Relaxed structures from a DFT study of S at the Σ19 (116)[1-10] symmetric tilt grain boundary in bcc Mo

They can include metastable forms and reference structures, such as a clean host or a free molecule. Learned potentials proposed many of the starting structures, and made any amorphous part.

A periodic cell (Mo108S), relaxed in r2SCAN with the first 14 atoms held:
109
Lattice="4.4559 6.867 0 -4.4559 6.867 0 0 0 28.1963" pbc="T T T"
Mo 1.114 2.808 0.49
Mo -1.114 4.983 0.503
Mo 1.114 9.675 0.49
Mo -1.114 11.85 0.503
Mo -3.342 7.111 1.03
Mo 1.114 7.111 1.03
Mo -1.114 2.448 1.872
Mo -1.114 9.315 1.872
Mo -1.114 6.894 26.593
Mo 3.342 6.894 26.593
Mo 1.114 4.845 27.133
Mo 1.114 11.712 27.133
Mo -1.114 2.544 27.307
Mo -1.114 9.411 27.307
Mo 1.116 4.705 2.193
Mo 1.115 11.572 2.192
Mo -1.113 6.811 2.625
Mo 3.345 6.81 2.627
Mo 1.116 2.09 3.308
Mo 1.116 8.955 3.309
Mo -1.112 4.307 3.721
Mo -1.111 11.174 3.723
Mo -3.339 6.461 4.211
Mo 1.117 6.46 4.21
Mo -1.11 1.753 4.79
Mo -1.109 8.619 4.788
Mo 1.12 3.939 5.26
Mo 1.118 10.806 5.26
Mo -1.109 6.112 5.74
Mo 3.346 6.112 5.742
Mo -3.337 8.268 6.288
Mo 1.12 8.268 6.291
Mo -1.107 3.576 6.783
Mo -1.109 10.444 6.789
Mo -3.336 5.748 7.284
Mo 1.12 5.75 7.286
Mo -1.108 7.908 7.821
Mo 3.351 7.907 7.824
Mo 1.123 3.22 8.318
Mo 1.119 10.086 8.318
Mo -1.107 5.39 8.809
Mo 3.349 5.397 8.812
Mo -3.333 7.564 9.329
Mo 1.121 7.563 9.332
Mo -1.107 2.86 9.844
Mo -1.1 9.731 9.866
Mo 1.125 5.042 10.307
Mo 1.128 11.918 10.308
Mo -1.093 7.207 10.882
Mo 3.352 7.206 10.896
Mo 1.129 2.479 11.376
Mo 1.122 9.351 11.386
Mo -1.115 4.7 11.807
Mo -1.094 11.573 11.813
Mo -3.264 6.876 12.408
Mo 1.078 6.882 12.375
Mo -1.084 2.081 12.913
Mo -1.105 8.947 12.989
Mo 1.069 4.343 13.211
Mo 1.13 11.217 13.233
Mo 1.113 1.934 14.607
Mo -1.157 3.967 14.62
S 1.885 6.295 14.622
Mo 1.056 8.731 14.624
Mo -1.137 10.919 14.623
Mo -0.189 13.413 14.637
Mo -1.343 6.553 15.05
Mo 1.042 4.377 16.02
Mo 1.105 11.193 16.032
Mo -1.096 2.092 16.348
Mo -1.135 8.997 16.31
Mo -3.295 6.886 16.845
Mo 1.051 6.903 16.863
Mo -1.126 11.611 17.445
Mo -1.141 4.72 17.452
Mo 1.097 2.529 17.885
Mo 1.103 9.386 17.88
Mo -1.121 7.245 18.363
Mo 3.33 7.243 18.37
Mo 1.1 5.083 18.946
Mo 1.106 11.948 18.959
Mo -1.128 2.903 19.417
Mo -1.122 9.776 19.399
Mo -3.352 7.613 19.927
Mo 1.099 7.606 19.917
Mo -1.124 5.445 20.436
Mo 3.331 5.45 20.44
Mo 1.105 3.285 20.948
Mo 1.103 10.147 20.95
Mo -1.126 7.969 21.428
Mo 3.336 7.972 21.431
Mo -3.352 5.821 21.989
Mo 1.108 5.824 21.984
Mo -1.12 3.648 22.471
Mo -1.124 10.514 22.466
Mo -3.348 8.346 22.969
Mo 1.108 8.346 22.965
Mo -1.12 6.182 23.492
Mo 3.336 6.182 23.494
Mo 1.109 4.023 24.014
Mo 1.109 10.891 24.014
Mo -1.119 1.82 24.441
Mo -1.117 8.687 24.442
Mo 1.11 6.549 25.062
Mo -3.345 6.551 25.062
Mo -1.116 4.417 25.531
Mo -1.116 11.284 25.529
Mo 1.113 2.177 25.942
Mo 1.112 9.041 25.942

A periodic cell (Mo108S), relaxed in r2SCAN with the first 14 atoms held:
109
Lattice="4.4559 6.867 0 -4.4559 6.867 0 0 0 28.1963" pbc="T T T"
Mo 1.114 2.808 0.49
Mo -1.114 4.983 0.503
Mo 1.114 9.675 0.49
Mo -1.114 11.85 0.503
Mo -3.342 7.111 1.03
Mo 1.114 7.111 1.03
Mo -1.114 2.448 1.872
Mo -1.114 9.315 1.872
Mo -1.114 6.894 26.593
Mo 3.342 6.894 26.593
Mo 1.114 4.845 27.133
Mo 1.114 11.712 27.133
Mo -1.114 2.544 27.307
Mo -1.114 9.411 27.307
Mo 1.115 4.7 2.191
Mo 1.114 11.568 2.192
Mo -1.114 6.805 2.625
Mo 3.342 6.805 2.626
Mo 1.114 2.079 3.306
Mo 1.115 8.946 3.305
Mo -1.114 4.297 3.722
Mo -1.114 11.163 3.722
Mo -3.342 6.447 4.209
Mo 1.114 6.446 4.21
Mo -1.113 1.737 4.787
Mo -1.114 8.603 4.787
Mo 1.115 3.921 5.259
Mo 1.114 10.789 5.259
Mo -1.114 6.093 5.739
Mo 3.342 6.093 5.739
Mo -3.341 8.247 6.287
Mo 1.115 8.248 6.284
Mo -1.115 3.554 6.785
Mo -1.111 10.421 6.785
Mo -3.342 5.727 7.282
Mo 1.114 5.723 7.28
Mo -1.113 7.878 7.822
Mo 3.341 7.879 7.822
Mo 1.114 3.183 8.318
Mo 1.114 10.059 8.317
Mo -1.111 5.361 8.804
Mo 3.34 5.361 8.805
Mo -3.34 7.523 9.334
Mo 1.115 7.535 9.307
Mo -1.118 2.824 9.855
Mo -1.107 9.691 9.855
Mo 1.115 5.004 10.285
Mo 1.115 11.9 10.308
Mo -1.116 7.169 10.889
Mo 3.346 7.17 10.887
Mo 1.115 2.404 11.386
Mo 1.115 9.326 11.392
Mo -1.122 4.66 11.796
Mo -1.105 11.527 11.796
Mo 1.119 6.851 12.292
Mo -3.341 6.835 12.465
Mo -1.118 2.034 12.979
Mo -1.11 8.899 12.98
Mo 1.113 4.225 13.162
Mo 1.115 11.213 13.217
Mo 1.113 1.876 14.599
Mo -1.139 4.015 14.588
S 1.113 6.31 14.565
Mo 1.114 8.781 14.642
Mo -1.09 10.882 14.586
Mo -1.238 6.594 15.15
Mo 3.465 6.594 15.151
Mo 1.114 4.343 16.005
Mo 1.113 11.256 16.011
Mo -1.112 2.156 16.338
Mo -1.116 9.023 16.338
Mo -3.343 6.911 16.799
Mo 1.113 6.951 16.917
Mo -1.12 4.768 17.448
Mo -1.11 11.635 17.448
Mo 1.113 2.542 17.875
Mo 1.113 9.436 17.886
Mo -1.125 7.271 18.369
Mo 3.351 7.27 18.369
Mo 1.114 5.105 18.937
Mo 1.114 11.978 18.945
Mo -1.116 2.924 19.414
Mo -1.111 9.791 19.414
Mo -3.343 7.624 19.917
Mo 1.113 7.625 19.92
Mo -1.113 5.467 20.44
Mo 3.34 5.467 20.441
Mo 1.114 3.296 20.945
Mo 1.114 10.168 20.95
Mo -1.116 7.989 21.432
Mo 3.343 7.99 21.432
Mo -3.342 5.839 21.985
Mo 1.114 5.838 21.981
Mo -1.114 3.664 22.47
Mo -1.115 10.531 22.47
Mo -3.342 8.36 22.965
Mo 1.114 8.359 22.965
Mo -1.113 6.194 23.494
Mo 3.343 6.194 23.494
Mo 1.114 4.034 24.014
Mo 1.114 10.9 24.014
Mo -1.113 1.828 24.442
Mo -1.114 8.696 24.442
Mo -3.341 6.557 25.063
Mo 1.114 6.556 25.06
Mo -1.113 4.423 25.532
Mo -1.113 11.29 25.532
Mo 1.115 2.181 25.94
Mo 1.114 9.046 25.941

A periodic cell (Mo108S), relaxed in r2SCAN with the first 14 atoms held:
109
Lattice="4.4559 6.867 0 -4.4559 6.867 0 0 0 28.1963" pbc="T T T"
Mo 1.114 2.808 0.49
Mo -1.114 4.983 0.503
Mo 1.114 9.675 0.49
Mo -1.114 11.85 0.503
Mo -3.342 7.111 1.03
Mo 1.114 7.111 1.03
Mo -1.114 2.448 1.872
Mo -1.114 9.315 1.872
Mo -1.114 6.894 26.593
Mo 3.342 6.894 26.593
Mo 1.114 4.845 27.133
Mo 1.114 11.712 27.133
Mo -1.114 2.544 27.307
Mo -1.114 9.411 27.307
Mo 1.115 4.688 2.192
Mo 1.114 11.554 2.192
Mo -1.114 6.787 2.618
Mo 3.342 6.787 2.622
Mo 1.115 2.048 3.301
Mo 1.114 8.914 3.3
Mo -1.113 4.264 3.72
Mo -1.113 11.132 3.719
Mo -3.341 6.409 4.207
Mo 1.115 6.409 4.207
Mo -1.112 8.555 4.778
Mo 3.343 8.554 4.78
Mo 1.116 3.868 5.253
Mo 1.116 10.735 5.253
Mo -1.112 6.034 5.733
Mo 3.344 6.034 5.736
Mo -3.34 8.178 6.284
Mo 1.116 8.178 6.285
Mo -1.111 3.484 6.774
Mo -1.112 10.346 6.775
Mo -3.341 5.648 7.273
Mo 1.117 5.647 7.273
Mo -1.11 7.793 7.806
Mo 3.345 7.794 7.807
Mo 1.113 3.091 8.305
Mo 1.12 9.957 8.305
Mo -1.111 5.271 8.782
Mo 3.345 5.263 8.788
Mo -3.331 7.422 9.333
Mo 1.111 7.421 9.335
Mo -1.11 2.719 9.836
Mo -1.11 9.549 9.832
Mo 1.108 4.91 10.273
Mo 1.127 11.778 10.272
Mo 3.346 7.082 10.809
Mo -1.107 7.046 10.905
Mo 1.116 2.296 11.378
Mo 1.12 9.162 11.38
Mo -1.11 4.527 11.74
Mo -1.112 11.315 11.716
Mo -3.257 6.717 12.485
Mo 1.045 6.714 12.492
Mo -1.111 1.985 13.046
Mo -1.11 8.801 13.082
Mo 1.092 4.127 13.156
S 3.357 6.335 13.174
Mo 1.138 10.997 13.155
Mo -1.115 4.238 14.549
Mo -1.114 11.022 14.579
Mo 1.117 1.994 14.695
Mo 1.111 8.863 14.694
Mo -1.116 6.753 15.231
Mo 3.331 6.771 15.436
Mo 1.107 4.552 15.957
Mo 1.118 11.42 15.957
Mo -1.116 2.347 16.335
Mo -1.115 9.164 16.317
Mo -3.335 7.062 16.823
Mo 1.102 7.062 16.825
Mo -1.116 4.913 17.432
Mo -1.117 11.755 17.448
Mo 1.109 2.696 17.869
Mo 1.113 9.564 17.869
Mo -1.117 7.394 18.381
Mo 3.339 7.407 18.418
Mo -3.346 5.225 18.929
Mo 1.114 5.225 18.929
Mo -1.115 3.047 19.411
Mo -1.116 9.905 19.405
Mo -3.343 7.73 19.904
Mo 1.112 7.73 19.904
Mo -1.115 5.569 20.44
Mo 3.341 5.564 20.442
Mo 1.111 3.391 20.943
Mo 1.114 10.258 20.943
Mo -1.116 8.079 21.437
Mo 3.34 8.08 21.444
Mo -3.343 5.917 21.982
Mo 1.113 5.918 21.982
Mo -1.114 3.737 22.468
Mo -1.115 10.604 22.468
Mo -3.341 8.425 22.96
Mo 1.113 8.425 22.96
Mo 3.342 6.249 23.495
Mo -1.114 6.25 23.496
Mo 1.114 4.084 24.011
Mo 1.114 10.951 24.011
Mo -1.115 1.875 24.443
Mo -1.115 8.741 24.442
Mo -3.342 6.589 25.062
Mo 1.114 6.589 25.062
Mo -1.114 4.45 25.534
Mo -1.114 11.316 25.535
Mo 1.113 2.205 25.936
Mo 1.113 9.073 25.937

A periodic cell (Mo108S), relaxed in r2SCAN with the first 14 atoms held:
109
Lattice="4.4559 6.867 0 -4.4559 6.867 0 0 0 28.1963" pbc="T T T"
Mo 1.114 2.808 0.49
Mo -1.114 4.983 0.503
Mo 1.114 9.675 0.49
Mo -1.114 11.85 0.503
Mo -3.342 7.111 1.03
Mo 1.114 7.111 1.03
Mo -1.114 2.448 1.872
Mo -1.114 9.315 1.872
Mo -1.114 6.894 26.593
Mo 3.342 6.894 26.593
Mo 1.114 4.845 27.133
Mo 1.114 11.712 27.133
Mo -1.114 2.544 27.307
Mo -1.114 9.411 27.307
Mo 1.115 4.71 2.188
Mo 1.115 11.577 2.188
Mo -1.113 6.818 2.62
Mo 3.343 6.816 2.622
Mo 1.115 2.099 3.309
Mo 1.115 8.966 3.309
Mo -1.113 4.32 3.717
Mo -1.112 11.185 3.718
Mo -3.341 6.474 4.208
Mo 1.116 6.474 4.208
Mo -1.112 1.771 4.782
Mo -1.111 8.636 4.784
Mo 1.117 3.958 5.256
Mo 1.116 10.825 5.257
Mo -1.111 6.132 5.734
Mo 3.344 6.131 5.734
Mo -3.338 8.289 6.29
Mo 1.116 8.289 6.29
Mo -1.111 3.605 6.777
Mo -1.111 10.471 6.781
Mo -3.337 5.778 7.281
Mo 1.115 5.778 7.281
Mo -1.11 7.941 7.811
Mo 3.346 7.943 7.802
Mo 1.119 3.251 8.31
Mo 1.116 10.118 8.31
Mo -1.11 5.425 8.799
Mo 3.346 5.427 8.801
Mo -3.334 7.594 9.34
Mo 1.115 7.593 9.341
Mo -1.109 2.906 9.831
Mo -1.109 9.76 9.853
Mo 1.123 5.089 10.304
Mo 1.114 11.956 10.304
Mo 3.347 7.262 10.828
Mo -1.108 7.244 10.87
Mo 1.132 2.534 11.377
Mo 1.107 9.4 11.377
Mo -1.108 4.774 11.803
Mo -1.109 11.607 11.79
Mo -3.308 6.922 12.434
Mo 1.093 6.923 12.437
Mo -1.109 2.183 12.881
Mo -1.109 8.972 13.017
Mo 1.128 4.406 13.229
Mo 1.109 11.271 13.227
Mo 3.356 6.639 13.791
Mo 1.144 1.906 14.564
Mo -1.111 4.047 14.589
Mo 1.089 8.773 14.563
Mo -1.112 10.927 14.657
Mo -1.114 6.609 15.111
Mo 1.073 4.293 16.019
Mo 1.155 11.159 16.017
S 3.332 6.454 16.067
Mo -1.115 2.076 16.286
Mo -1.115 8.965 16.308
Mo -3.301 6.85 16.798
Mo 1.065 6.851 16.801
Mo -1.116 4.685 17.442
Mo -1.115 11.478 17.524
Mo 1.1 2.485 17.876
Mo 1.125 9.353 17.876
Mo -1.117 7.209 18.348
Mo 3.34 7.239 18.476
Mo 1.095 5.054 18.967
Mo 1.131 11.921 18.966
Mo -1.115 2.875 19.421
Mo -1.115 9.701 19.439
Mo -3.341 7.566 19.924
Mo 1.11 7.567 19.925
Mo -1.115 5.416 20.442
Mo 3.341 5.404 20.458
Mo 1.11 3.245 20.955
Mo 1.116 10.111 20.955
Mo -1.116 7.938 21.44
Mo 3.34 7.943 21.449
Mo -3.343 5.796 21.995
Mo 1.114 5.796 21.995
Mo -1.115 3.625 22.478
Mo -1.115 10.489 22.482
Mo -3.342 8.322 22.972
Mo 1.113 8.322 22.973
Mo -1.114 6.161 23.497
Mo 3.342 6.161 23.498
Mo 1.113 4.005 24.018
Mo 1.114 10.871 24.018
Mo -1.115 1.803 24.449
Mo -1.115 8.67 24.449
Mo -3.343 6.538 25.066
Mo 1.114 6.538 25.066
Mo -1.114 4.408 25.534
Mo -1.114 11.274 25.536
Mo 1.113 2.167 25.945
Mo 1.113 9.033 25.946

A periodic cell (Mo107S), relaxed in r2SCAN with the first 14 atoms held:
108
Lattice="4.4559 6.867 0 -4.4559 6.867 0 0 0 28.1963" pbc="T T T"
Mo 1.114 2.808 0.49
Mo -1.114 4.983 0.503
Mo 1.114 9.675 0.49
Mo -1.114 11.85 0.503
Mo -3.342 7.111 1.03
Mo 1.114 7.111 1.03
Mo -1.114 2.448 1.872
Mo -1.114 9.315 1.872
Mo -1.114 6.894 26.593
Mo 3.342 6.894 26.593
Mo 1.114 4.845 27.133
Mo 1.114 11.712 27.133
Mo -1.114 2.544 27.307
Mo -1.114 9.411 27.307
Mo 1.115 4.706 2.212
Mo 1.114 11.573 2.212
Mo -1.114 6.813 2.656
Mo 3.342 6.813 2.655
Mo 1.114 2.095 3.334
Mo 1.114 8.961 3.333
Mo -1.114 4.306 3.752
Mo -1.114 11.173 3.752
Mo -3.342 6.463 4.246
Mo 1.115 6.463 4.246
Mo -1.113 1.757 4.824
Mo -1.113 8.623 4.826
Mo 1.115 3.942 5.304
Mo 1.115 10.809 5.304
Mo -1.113 6.116 5.792
Mo 3.342 6.114 5.795
Mo -3.341 8.275 6.341
Mo 1.114 8.275 6.341
Mo -1.113 3.586 6.844
Mo -1.113 10.451 6.85
Mo -3.341 5.758 7.346
Mo 1.115 5.758 7.346
Mo -1.113 7.913 7.896
Mo 3.343 7.917 7.888
Mo 1.115 3.228 8.384
Mo 1.114 10.095 8.385
Mo -1.113 5.399 8.889
Mo 3.343 5.398 8.898
Mo -3.336 7.57 9.413
Mo 1.111 7.57 9.413
Mo -1.113 2.877 9.928
Mo -1.113 9.739 9.943
Mo 1.118 5.072 10.397
Mo 1.113 11.939 10.397
Mo -1.112 7.221 11.002
Mo 3.344 7.214 10.968
Mo 1.118 2.495 11.471
Mo 1.114 9.363 11.472
Mo -1.112 4.733 11.887
Mo -1.112 11.607 11.91
Mo -3.333 6.888 12.534
Mo 1.106 6.887 12.535
Mo -1.114 2.054 13.011
Mo -1.113 8.999 13.105
Mo 1.179 4.367 13.295
Mo 1.053 11.234 13.295
Mo 1.039 1.824 14.611
Mo -1.112 4.038 14.582
Mo 1.192 8.691 14.611
S -1.112 10.972 14.636
Mo 3.343 6.541 14.949
Mo -1.114 6.652 15.041
Mo 1.134 4.368 15.948
Mo 1.093 11.232 15.949
Mo -1.114 9.084 16.178
Mo -1.114 2.143 16.283
Mo -3.324 6.911 16.698
Mo 1.095 6.912 16.698
Mo -1.114 4.775 17.377
Mo -1.115 11.648 17.352
Mo 1.112 2.549 17.808
Mo 1.115 9.416 17.809
Mo -1.115 7.264 18.275
Mo 3.342 7.262 18.286
Mo 1.117 5.117 18.866
Mo 1.112 11.984 18.866
Mo -1.114 2.931 19.347
Mo -1.114 9.788 19.34
Mo -3.341 7.623 19.832
Mo 1.114 7.622 19.833
Mo -1.114 5.468 20.376
Mo 3.342 5.462 20.36
Mo 1.114 3.3 20.889
Mo 1.113 10.167 20.889
Mo -1.114 7.99 21.372
Mo 3.342 7.988 21.374
Mo -3.342 5.838 21.933
Mo 1.114 5.838 21.933
Mo -1.114 3.663 22.423
Mo -1.114 10.53 22.418
Mo -3.341 8.357 22.92
Mo 1.114 8.357 22.92
Mo 3.343 6.191 23.45
Mo -1.114 6.191 23.456
Mo 1.115 4.032 23.981
Mo 1.113 10.899 23.982
Mo -1.114 1.829 24.413
Mo -1.114 8.696 24.412
Mo -3.342 6.557 25.034
Mo 1.115 6.556 25.034
Mo -1.113 4.42 25.51
Mo -1.113 11.288 25.509
Mo 1.114 2.18 25.918
Mo 1.114 9.046 25.919

A periodic cell (Mo107S), relaxed in r2SCAN with the first 14 atoms held:
108
Lattice="4.4559 6.867 0 -4.4559 6.867 0 0 0 28.1963" pbc="T T T"
Mo 1.114 2.808 0.49
Mo -1.114 4.983 0.503
Mo 1.114 9.675 0.49
Mo -1.114 11.85 0.503
Mo -3.342 7.111 1.03
Mo 1.114 7.111 1.03
Mo -1.114 2.448 1.872
Mo -1.114 9.315 1.872
Mo -1.114 6.894 26.593
Mo 3.342 6.894 26.593
Mo 1.114 4.845 27.133
Mo 1.114 11.712 27.133
Mo -1.114 2.544 27.307
Mo -1.114 9.411 27.307
Mo 1.115 4.681 2.219
Mo 1.115 11.547 2.216
Mo -1.113 6.786 2.647
Mo 3.342 6.786 2.646
Mo 1.115 2.047 3.329
Mo 1.115 8.913 3.328
Mo -1.113 4.258 3.75
Mo -1.113 11.125 3.75
Mo -3.341 6.404 4.247
Mo 1.115 6.403 4.249
Mo -1.114 8.549 4.816
Mo 3.345 8.549 4.816
Mo 1.116 3.857 5.309
Mo 1.115 10.727 5.303
Mo -1.111 6.027 5.782
Mo 3.342 6.027 5.781
Mo -3.34 8.165 6.348
Mo 1.116 8.169 6.343
Mo -1.112 3.477 6.832
Mo -1.112 10.344 6.832
Mo -3.34 5.637 7.347
Mo 1.115 5.632 7.349
Mo -1.113 7.788 7.879
Mo 3.345 7.787 7.879
Mo 1.116 3.082 8.391
Mo 1.115 9.959 8.379
Mo -1.108 5.267 8.855
Mo 3.34 5.268 8.855
Mo -3.339 7.402 9.435
Mo 1.116 7.406 9.401
Mo -1.115 2.687 9.915
Mo -1.107 9.554 9.916
Mo 1.116 11.77 10.349
Mo 1.118 4.932 10.36
Mo -1.118 7.029 10.999
Mo 3.352 7.03 10.999
Mo 1.117 9.081 11.449
Mo 1.116 2.307 11.532
Mo -1.07 4.504 11.778
Mo -1.151 11.372 11.778
Mo -3.339 6.73 12.659
Mo -1.209 1.866 13.075
S 1.115 4.107 13.098
Mo -1.016 8.731 13.075
Mo 1.116 10.99 13.13
Mo 1.114 6.519 13.266
Mo -1.054 4.295 14.428
Mo -1.172 11.161 14.428
Mo 1.115 2.095 14.594
Mo 1.116 8.944 14.707
Mo -1.125 6.827 15.136
Mo 3.354 6.826 15.132
Mo 1.115 4.644 15.819
Mo 1.114 11.528 15.847
Mo -1.109 2.412 16.244
Mo -1.117 9.279 16.244
Mo -3.342 7.137 16.707
Mo 1.115 7.137 16.699
Mo -1.108 4.98 17.319
Mo -1.119 11.847 17.32
Mo 1.115 2.764 17.782
Mo 1.115 9.64 17.794
Mo -1.117 7.461 18.285
Mo 3.345 7.461 18.284
Mo -3.341 5.285 18.839
Mo 1.114 5.285 18.815
Mo -1.113 3.104 19.329
Mo -1.114 9.971 19.329
Mo -3.341 7.786 19.823
Mo 1.115 7.786 19.822
Mo -1.114 5.617 20.363
Mo 3.343 5.617 20.363
Mo 1.115 3.439 20.871
Mo 1.115 10.306 20.878
Mo -1.113 8.121 21.371
Mo 3.342 8.122 21.371
Mo -3.341 5.957 21.924
Mo 1.115 5.956 21.918
Mo -1.113 3.774 22.413
Mo -1.114 10.641 22.413
Mo -3.341 8.458 22.91
Mo 1.115 8.459 22.911
Mo -1.112 6.279 23.452
Mo 3.342 6.279 23.452
Mo 1.115 4.109 23.973
Mo 1.115 10.975 23.973
Mo -1.113 1.899 24.406
Mo -1.113 8.765 24.406
Mo -3.342 6.605 25.032
Mo 1.115 6.605 25.031
Mo -1.113 4.462 25.509
Mo -1.113 11.329 25.509
Mo 1.114 2.219 25.912
Mo 1.114 9.085 25.913

A slab (Mo108S), relaxed in r2SCAN with the first 14 atoms held:
109
Lattice="4.4559 6.867 0 -4.4559 6.867 0 0 0 39.98" pbc="T T F"
Mo -1.113 6.954 18.646
Mo 3.343 6.954 18.646
Mo 1.115 4.88 19.193
Mo 1.115 11.747 19.193
Mo -1.113 2.616 19.312
Mo -1.113 9.483 19.312
Mo 1.115 2.745 20.704
Mo -1.113 4.949 20.741
Mo 1.115 9.612 20.704
Mo -1.113 11.816 20.741
Mo -3.341 7.062 21.288
Mo 1.115 7.062 21.288
Mo -1.113 2.389 22.086
Mo -1.113 9.256 22.086
Mo -1.113 4.173 6.499
Mo -1.113 11.04 6.499
Mo 1.115 1.931 6.998
Mo 1.115 8.798 6.998
Mo -1.113 6.519 7.423
Mo 3.343 6.519 7.423
Mo 1.115 4.429 7.795
Mo 1.115 11.296 7.795
Mo -1.113 2.311 8.275
Mo -1.113 9.178 8.275
Mo -3.341 6.998 8.815
Mo 1.115 6.998 8.815
Mo -1.113 4.839 9.396
Mo -1.113 11.706 9.396
Mo 1.115 2.671 9.896
Mo 1.115 9.538 9.896
Mo -1.113 7.359 10.405
Mo 3.343 7.359 10.405
Mo -3.341 5.187 10.883
Mo 1.115 5.187 10.883
Mo -1.113 3.008 11.395
Mo -1.113 9.875 11.395
Mo -3.341 7.707 11.907
Mo 1.115 7.707 11.907
Mo -1.113 5.546 12.439
Mo 3.343 5.546 12.44
Mo 1.115 3.385 12.953
Mo 1.115 10.252 12.953
Mo -1.113 8.074 13.436
Mo 3.343 8.073 13.436
Mo -3.341 5.915 13.974
Mo 1.115 5.915 13.974
Mo -1.113 3.742 14.469
Mo -1.113 10.609 14.469
Mo -3.341 8.429 14.959
Mo 1.115 8.43 14.958
Mo -1.113 6.264 15.511
Mo 3.343 6.264 15.511
Mo 1.115 4.111 16.023
Mo 1.115 10.978 16.023
Mo -1.113 1.899 16.448
Mo -1.113 8.766 16.448
Mo -3.341 6.627 17.087
Mo 1.115 6.627 17.087
Mo -1.113 4.5 17.547
Mo -1.113 11.367 17.547
Mo 1.115 2.258 17.933
Mo 1.115 9.125 17.933
Mo 1.115 4.636 22.432
Mo 1.115 11.505 22.432
Mo -1.112 6.748 22.875
Mo 3.342 6.748 22.875
Mo 1.115 2.02 23.544
Mo 1.115 8.887 23.541
Mo -1.113 4.236 23.96
Mo -1.113 11.102 23.96
Mo -3.341 6.386 24.461
Mo 1.115 6.385 24.463
Mo -1.115 8.545 25.034
Mo 3.344 8.546 25.034
Mo 1.115 3.864 25.51
Mo 1.115 10.73 25.512
Mo -1.114 6.036 26.002
Mo 3.343 6.036 26.002
Mo -3.341 8.194 26.547
Mo 1.115 8.193 26.536
Mo -1.114 3.507 27.031
Mo -1.113 10.374 27.031
Mo -3.341 5.669 27.541
Mo 1.114 5.668 27.548
Mo -1.114 7.822 28.078
Mo 3.342 7.822 28.078
Mo 1.114 3.123 28.59
Mo 1.114 9.992 28.582
Mo -1.112 5.298 29.093
Mo 3.341 5.298 29.093
Mo -3.341 7.448 29.592
Mo 1.114 7.474 29.566
Mo -1.125 2.779 30.092
Mo -1.102 9.646 30.092
Mo 1.114 4.979 30.61
Mo 1.114 11.812 30.582
Mo -1.109 7.107 31.169
Mo 3.338 7.106 31.169
Mo 1.114 2.437 31.624
Mo 1.114 9.28 31.676
Mo -1.135 4.57 32.157
Mo -1.092 11.437 32.157
Mo 1.114 6.711 32.552
Mo -3.342 6.695 32.669
Mo -1.042 2.169 33.051
Mo -1.185 9.036 33.051
Mo 1.114 4.161 33.445
Mo 1.114 11.02 33.467
S -3.342 8.582 34.276

A slab (Mo107S), relaxed in r2SCAN with the first 14 atoms held:
108
Lattice="4.4559 6.867 0 -4.4559 6.867 0 0 0 39.98" pbc="T T F"
Mo -1.113 6.954 18.646
Mo 3.343 6.954 18.646
Mo 1.115 4.88 19.193
Mo 1.115 11.747 19.193
Mo -1.113 2.616 19.312
Mo -1.113 9.483 19.312
Mo 1.115 2.745 20.704
Mo -1.113 4.949 20.741
Mo 1.115 9.612 20.704
Mo -1.113 11.816 20.741
Mo -3.341 7.062 21.288
Mo 1.115 7.062 21.288
Mo -1.113 2.389 22.086
Mo -1.113 9.256 22.086
Mo -1.113 4.169 6.501
Mo -1.113 11.036 6.501
Mo 1.115 1.925 7
Mo 1.115 8.792 7
Mo -1.113 6.515 7.424
Mo 3.343 6.515 7.424
Mo 1.115 4.425 7.796
Mo 1.115 11.292 7.796
Mo -1.113 2.307 8.276
Mo -1.113 9.174 8.276
Mo -3.341 6.994 8.816
Mo 1.115 6.994 8.816
Mo -1.113 4.835 9.398
Mo -1.113 11.702 9.398
Mo 1.115 2.667 9.898
Mo 1.115 9.534 9.898
Mo -1.113 7.355 10.407
Mo 3.343 7.355 10.407
Mo -3.341 5.183 10.885
Mo 1.115 5.183 10.885
Mo -1.113 3.004 11.396
Mo -1.113 9.871 11.396
Mo -3.341 7.704 11.908
Mo 1.115 7.703 11.908
Mo -1.113 5.543 12.441
Mo 3.343 5.543 12.441
Mo 1.115 3.382 12.954
Mo 1.115 10.249 12.954
Mo -1.113 8.071 13.437
Mo 3.343 8.07 13.437
Mo -3.341 5.913 13.975
Mo 1.115 5.912 13.975
Mo -1.113 3.74 14.47
Mo -1.113 10.607 14.47
Mo -3.341 8.427 14.96
Mo 1.115 8.427 14.959
Mo -1.113 6.262 15.511
Mo 3.343 6.262 15.511
Mo 1.115 4.109 16.023
Mo 1.115 10.976 16.024
Mo -1.113 1.897 16.449
Mo -1.113 8.764 16.449
Mo -3.341 6.625 17.088
Mo 1.115 6.625 17.087
Mo -1.113 4.499 17.547
Mo -1.113 11.366 17.547
Mo 1.115 2.257 17.934
Mo 1.115 9.124 17.934
Mo 1.114 4.636 22.436
Mo 1.115 11.503 22.435
Mo -1.114 6.749 22.872
Mo 3.342 6.748 22.873
Mo 1.113 2.021 23.541
Mo 1.115 8.89 23.547
Mo -1.113 4.237 23.961
Mo -1.114 11.105 23.96
Mo -3.342 6.386 24.465
Mo 1.115 6.388 24.464
Mo -1.113 8.548 25.029
Mo 3.341 8.548 25.033
Mo 1.114 3.866 25.517
Mo 1.116 10.732 25.514
Mo -1.113 6.04 25.996
Mo 3.342 6.041 25.997
Mo -3.341 8.199 26.532
Mo 1.116 8.196 26.549
Mo -1.113 3.507 27.033
Mo -1.112 10.378 27.025
Mo -3.34 5.67 27.558
Mo 1.114 5.666 27.55
Mo -1.11 7.828 28.069
Mo 3.34 7.824 28.084
Mo 1.114 3.124 28.592
Mo 1.117 10.001 28.592
Mo -1.117 5.316 29.075
Mo 3.348 5.299 29.089
Mo -3.334 7.485 29.56
Mo 1.103 7.482 29.598
Mo -1.118 2.797 30.098
Mo -1.11 9.658 30.062
Mo 1.115 4.967 30.605
Mo 1.121 11.828 30.65
Mo 3.352 7.133 31.135
Mo -1.117 7.151 31.157
Mo 1.122 2.408 31.689
Mo 1.107 9.32 31.683
Mo -1.073 4.591 32.121
Mo -1.139 11.367 32.173
Mo -3.419 6.705 32.509
Mo 1.116 6.687 32.583
Mo -1.097 2.037 33.003
Mo -1.057 8.973 32.974
Mo 0.938 4.23 33.49
S 3.32 6.504 33.76
